Relaxed surfaces of CuTa2S4 (Pnma)

Miller indices refer to the conventional cell with roughly a = 11.6 Å, b = 3.3 Å, c = 13.1 Å. A slab's termination, or an adsorbate's site, needn't be the most stable one. Unless it was free, the lattice is the bulk crystal's, which may come from another functional.

A (001) slab (4 Cu, 16 S and 8 Ta atoms), relaxed in r2SCAN+D4:
28
Lattice="3.3447 0 0 0 11.5738 0 0 0 26.8854" pbc="T T F"
Cu 2.509 3.404 7.575
S 0.836 2.352 8.648
S 2.509 5.38 8.599
S 2.509 11.066 8.649
S 0.836 8.19 8.711
Ta 0.836 0.396 10.208
Ta 2.509 3.459 10.239
Ta 0.836 6.221 10.215
Ta 2.509 9.2 10.214
S 0.836 2.408 11.708
S 2.509 5.312 11.78
S 0.836 8.148 11.79
S 2.509 11.143 11.811
Cu 2.509 9.194 12.994
Cu 0.836 2.38 13.892
S 0.836 0.431 15.074
S 2.509 3.426 15.095
S 0.836 6.262 15.106
S 2.509 9.166 15.177
Ta 0.836 8.115 16.647
Ta 0.836 2.374 16.671
Ta 2.509 5.352 16.671
Ta 2.509 11.178 16.677
S 0.836 0.508 18.237
S 2.509 3.383 18.174
S 2.509 9.222 18.237
S 0.836 6.194 18.287
Cu 0.836 8.17 19.311
